Relaxed crystal structures

AgCo2InTe6 (R-3m), relaxed in r2SCAN+rVV10:
{"group": "R-3m", "cell": {"a": 3.949, "c": 54.362}, "sites": [["Ag", "3a", 0, 0, 0], ["Co", "6c", 0, 0, 0.0553], ["In", "3b", 0, 0, 0.5], ["Te", "6c", 0, 0, 0.1326], ["Te", "6c", 0, 0, 0.2996], ["Te", "6c", 0, 0, 0.4118]]}

AgCo2InTe6 (P21), relaxed in r2SCAN+rVV10:
{"group": "P2_1", "cell": {"a": 6.576, "b": 6.461, "c": 12.642, "beta": 114.16}, "sites": [["Co", "2a", 0.1825, 0, 0.1344], ["Co", "2a", 0.6807, 0.4894, 0.1367], ["Te", "2a", 0.3642, 0.3682, 0.1958], ["Te", "2a", 0.8679, 0.1256, 0.1903], ["Te", "2a", 0.9948, 0.6339, 0.0785], ["Te", "2a", 0.4938, 0.8559, 0.0781], ["Te", "2a", 0.4508, 0.9265, 0.3641], ["Te", "2a", 0.9345, 0.5789, 0.3618], ["Ag", "2a", 0.69, 0.2967, 0.4523], ["In", "2a", 0.1885, 0.2036, 0.4466]]}

AgCo2InTe6 (P1), relaxed in r2SCAN+rVV10:
{"group": "P1", "cell": {"a": 6.542, "b": 6.345, "c": 25.881, "alpha": 90.22, "beta": 95.52, "gamma": 89.95}, "sites": [["Co", "1a", 0, 0, 0], ["Co", "1a", 0.4984, 0.4834, -0.0012], ["Co", "1a", 0.3016, -0.0128, 0.8771], ["Co", "1a", 0.8018, 0.4889, 0.8777], ["Co", "1a", 0.6069, -0.0112, 0.754], ["Co", "1a", 0.1054, 0.4839, 0.7543], ["Co", "1a", 0.9148, -0.0202, 0.6346], ["Co", "1a", 0.4153, 0.4953, 0.6371], ["Te", "1a", 0.1455, 0.3649, 0.025], ["Te", "1a", 0.6478, 0.118, 0.0275], ["Te", "1a", 0.846, 0.6322, 0.9735], ["Te", "1a", 0.3495, 0.8505, 0.9727], ["Te", "1a", 0.4562, 0.353, 0.905], ["Te", "1a", 0.9562, 0.1239, 0.9055], ["Te", "1a", 0.1487, 0.6214, 0.8506], ["Te", "1a", 0.6497, 0.8545, 0.8505], ["Te", "1a", 0.758, 0.3505, 0.782], ["Te", "1a", 0.2576, 0.1227, 0.7817], ["Te", "1a", 0.4551, 0.6244, 0.7306], ["Te", "1a", 0.9558, 0.8486, 0.7287], ["Te", "1a", 0.0694, 0.3426, 0.6562], ["Te", "1a", 0.5628, 0.1265, 0.6561], ["Te", "1a", 0.7496, 0.6244, 0.6027], ["Te", "1a", 0.257, 0.8496, 0.6039], ["Te", "1a", 0.1489, 0.9204, 0.1001], ["Te", "1a", 0.5874, 0.5399, 0.1038], ["Te", "1a", 0.1251, 0.5148, 0.2248], ["Te", "1a", 0.6179, 0.0384, 0.2288], ["Te", "1a", 0.1724, -0.0007, 0.3504], ["Te", "1a", 0.6801, 0.5433, 0.353], ["Te", "1a", 0.7419, 0.0723, 0.4789], ["Te", "1a", 0.2005, 0.4781, 0.4759], ["Ag", "1a", 0.3518, 0.2626, 0.1573], ["Ag", "1a", 0.9304, 0.292, 0.1258], ["Ag", "1a", 0.4039, 0.7616, 0.2858], ["Ag", "1a", -0.048, 0.7819, 0.4224], ["In", "1a", 0.8544, 0.801, 0.165], ["In", "1a", 0.9048, 0.2775, 0.2921], ["In", "1a", 0.4466, 0.2693, 0.4081], ["In", "1a", 0.4865, 0.7712, 0.5133]]}

AgCo2InTe6 (Cm), relaxed in r2SCAN+rVV10:
{"group": "Cm", "cell": {"a": 14.058, "b": 3.927, "c": 11.099, "beta": 123.65}, "sites": [["Co", "2a", 0.984, 0, 0.144], ["Co", "2a", 0.5318, 0, 0.8805], ["Te", "2a", 0.6104, 0, 0.1535], ["Te", "2a", 0.9148, 0, 0.8833], ["Te", "2a", 0.3593, 0, 0.1332], ["Te", "2a", 0.1463, 0, 0.864], ["Te", "2a", 0.0571, 0, 0.4186], ["Te", "2a", 0.4019, 0, 0.5988], ["In", "2a", 0.7329, 0, 0.5704], ["Ag", "2a", 0.8383, 0, 0.373]]}

AgCo2InTe6 (P21), relaxed in r2SCAN+rVV10:
{"group": "P2_1", "cell": {"a": 6.503, "b": 6.305, "c": 26.037, "beta": 95.2}, "sites": [["Co", "2a", 0.7873, 0, 0.1806], ["Co", "2a", 0.2903, 0.4806, 0.182], ["Co", "2a", 0.0973, 0.9888, 0.0614], ["Co", "2a", 0.5968, 0.4903, 0.0614], ["Te", "2a", 0.9445, 0.3595, 0.2109], ["Te", "2a", 0.4436, 0.1177, 0.2135], ["Te", "2a", 0.6418, 0.628, 0.1594], ["Te", "2a", 0.1426, 0.8516, 0.1598], ["Te", "2a", 0.2492, 0.3526, 0.0878], ["Te", "2a", 0.7483, 0.1263, 0.0871], ["Te", "2a", 0.9466, 0.6249, 0.0346], ["Te", "2a", 0.4463, 0.854, 0.0342], ["Te", "2a", 1.0081, 0.9329, 0.3153], ["Te", "2a", 0.4248, 0.5359, 0.3062], ["Te", "2a", 0.9529, 0.5194, 0.4339], ["Te", "2a", 0.458, 0.0554, 0.4357], ["Ag", "2a", 0.1724, 0.2965, 0.3627], ["Ag", "2a", 0.753, 0.2754, 0.3076], ["In", "2a", 0.6782, 0.8055, 0.3652], ["In", "2a", 0.2432, 0.7634, 0.4955]]}

AgCo2InTe6 (P21), relaxed in r2SCAN+rVV10:
{"group": "P2_1", "cell": {"a": 6.516, "b": 6.308, "c": 52.563, "beta": 94.56}, "sites": [["Co", "2a", 0.0937, 0.2599, 0.0302], ["Co", "2a", 0.5937, 0.76, 0.0302], ["Co", "2a", 0.7817, 0.2599, 0.0909], ["Co", "2a", 0.2816, 0.76, 0.0909], ["Co", "2a", 0.4696, 0.261, 0.1516], ["Co", "2a", 0.9694, 0.7591, 0.1515], ["Co", "2a", 0.6514, 0.772, 0.2102], ["Co", "2a", 0.1539, 0.2498, 0.2103], ["Te", "2a", 0.9433, 0.6244, 0.0168], ["Te", "2a", 0.4432, 0.3956, 0.0168], ["Te", "2a", 0.2446, 0.8959, 0.0438], ["Te", "2a", 0.7446, 0.124, 0.0438], ["Te", "2a", 0.6312, 0.6247, 0.0774], ["Te", "2a", 0.1312, 0.3951, 0.0774], ["Te", "2a", 0.9328, 0.8946, 0.1043], ["Te", "2a", 0.4327, 0.1254, 0.1043], ["Te", "2a", 0.3203, 0.6236, 0.1382], ["Te", "2a", 0.8205, 0.3961, 0.1383], ["Te", "2a", 0.6199, 0.8975, 0.1641], ["Te", "2a", 0.1205, 0.1223, 0.1642], ["Te", "2a", 0.5091, 0.3978, 0.2007], ["Te", "2a", 0.0087, 0.6228, 0.2004], ["Te", "2a", 0.8133, 0.1282, 0.2261], ["Te", "2a", 0.3089, 0.8913, 0.2269], ["Te", "2a", 0.33, 0.2846, 0.2816], ["Te", "2a", 0.8935, 0.6924, 0.2818], ["Te", "2a", 0.4086, 0.7564, 0.346], ["Te", "2a", 0.8931, 0.2241, 0.3458], ["Te", "2a", 0.4307, 0.2511, 0.4059], ["Te", "2a", 0.9489, 0.7284, 0.4059], ["Te", "2a", 0.4865, 0.7474, 0.4699], ["Te", "2a", 0.9748, 0.2323, 0.4699], ["Ag", "2a", 0.6173, 0.0006, 0.2721], ["Ag", "2a", 0.1677, 0.4895, 0.372], ["Ag", "2a", 0.6737, 0.9902, 0.3797], ["Ag", "2a", 0.2484, 0.4898, 0.4977], ["In", "2a", 0.6314, 0.4922, 0.3148], ["In", "2a", 0.1303, 0.9899, 0.3126], ["In", "2a", 0.7102, 0.4899, 0.4381], ["In", "2a", 0.2101, 0.9899, 0.4377]]}

AgCo2InTe6 (P21/c), relaxed in r2SCAN+rVV10:
{"group": "P2_1/c", "cell": {"a": 7.339, "b": 6.577, "c": 45.64, "beta": 94.63}, "sites": [["Ag", "4e", 0.1722, 0.092, 0.1514], ["Ag", "4e", 0.2297, 0.5934, 0.1515], ["Co", "4e", 0.0322, 0.5079, 0.0614], ["Co", "4e", 0.2179, 0.505, 0.4389], ["Co", "4e", 0.2797, 0.0085, 0.0614], ["Co", "4e", 0.471, 0.0056, 0.4389], ["In", "4e", 0.0733, 0.595, 0.7205], ["In", "4e", 0.3968, 0.095, 0.7204], ["Te", "4e", 0.0118, 0.1668, 0.7212], ["Te", "4e", 0.017, 0.6655, 0.5319], ["Te", "4e", 0.0452, 0.1775, 0.0908], ["Te", "4e", 0.0721, 0.1979, 0.8357], ["Te", "4e", 0.2062, 0.1767, 0.4097], ["Te", "4e", 0.2334, 0.664, 0.9677], ["Te", "4e", 0.2652, 0.1651, 0.5318], ["Te", "4e", 0.296, 0.6779, 0.0908], ["Te", "4e", 0.4532, 0.677, 0.4098], ["Te", "4e", 0.4591, 0.6667, 0.7213], ["Te", "4e", 0.4845, 0.1637, 0.9678], ["Te", "4e", 0.4859, 0.1977, 0.6643]]}

AgCo2InTe6 (P21), no spin, relaxed in r2SCAN+rVV10:
{"group": "P2_1", "cell": {"a": 6.492, "b": 6.231, "c": 52.77, "beta": 93.11}, "sites": [["Co", "2a", 0.0889, 0.2727, 0.0299], ["Co", "2a", 0.5891, 0.7729, 0.03], ["Co", "2a", 0.7689, 0.2727, 0.0898], ["Co", "2a", 0.2691, 0.772, 0.0899], ["Co", "2a", 0.4466, 0.2725, 0.1496], ["Co", "2a", 0.9453, 0.7719, 0.1494], ["Co", "2a", 0.6222, 0.7892, 0.2064], ["Co", "2a", 0.1256, 0.26, 0.2055], ["Te", "2a", 0.9358, 0.6339, 0.0161], ["Te", "2a", 0.4359, 0.4115, 0.0161], ["Te", "2a", 0.2426, 0.9116, 0.0438], ["Te", "2a", 0.7423, 0.134, 0.0437], ["Te", "2a", 0.6153, 0.6331, 0.0759], ["Te", "2a", 0.1156, 0.4117, 0.0759], ["Te", "2a", 0.9226, 0.9106, 0.1034], ["Te", "2a", 0.4231, 0.1342, 0.1036], ["Te", "2a", 0.2943, 0.633, 0.1359], ["Te", "2a", 0.794, 0.4117, 0.1357], ["Te", "2a", 0.5983, 0.9122, 0.1625], ["Te", "2a", 0.0989, 0.1324, 0.1621], ["Te", "2a", 0.4795, 0.4142, 0.1979], ["Te", "2a", -0.0214, 0.6321, 0.197], ["Te", "2a", 0.7929, 0.1326, 0.2224], ["Te", "2a", 0.2826, 0.9137, 0.2228], ["Te", "2a", 0.3755, 0.2004, 0.2816], ["Te", "2a", 0.9281, 0.6214, 0.2797], ["Te", "2a", 0.4393, 0.6729, 0.3447], ["Te", "2a", 0.9259, 0.1441, 0.3452], ["Te", "2a", 0.4497, 0.1692, 0.4056], ["Te", "2a", 0.9661, 0.6482, 0.4054], ["Te", "2a", 0.4925, 0.6659, 0.4696], ["Te", "2a", 0.981, 0.1509, 0.4697], ["Ag", "2a", 0.6333, -0.102, 0.2634], ["Ag", "2a", 0.1954, 0.4097, 0.3718], ["Ag", "2a", 0.6946, 0.9087, 0.3785], ["Ag", "2a", 0.2494, 0.4085, 0.4978], ["In", "2a", 0.6736, 0.41, 0.3137], ["In", "2a", 0.1637, 0.9064, 0.3118], ["In", "2a", 0.723, 0.4083, 0.4377], ["In", "2a", 0.2219, 0.908, 0.4374]]}
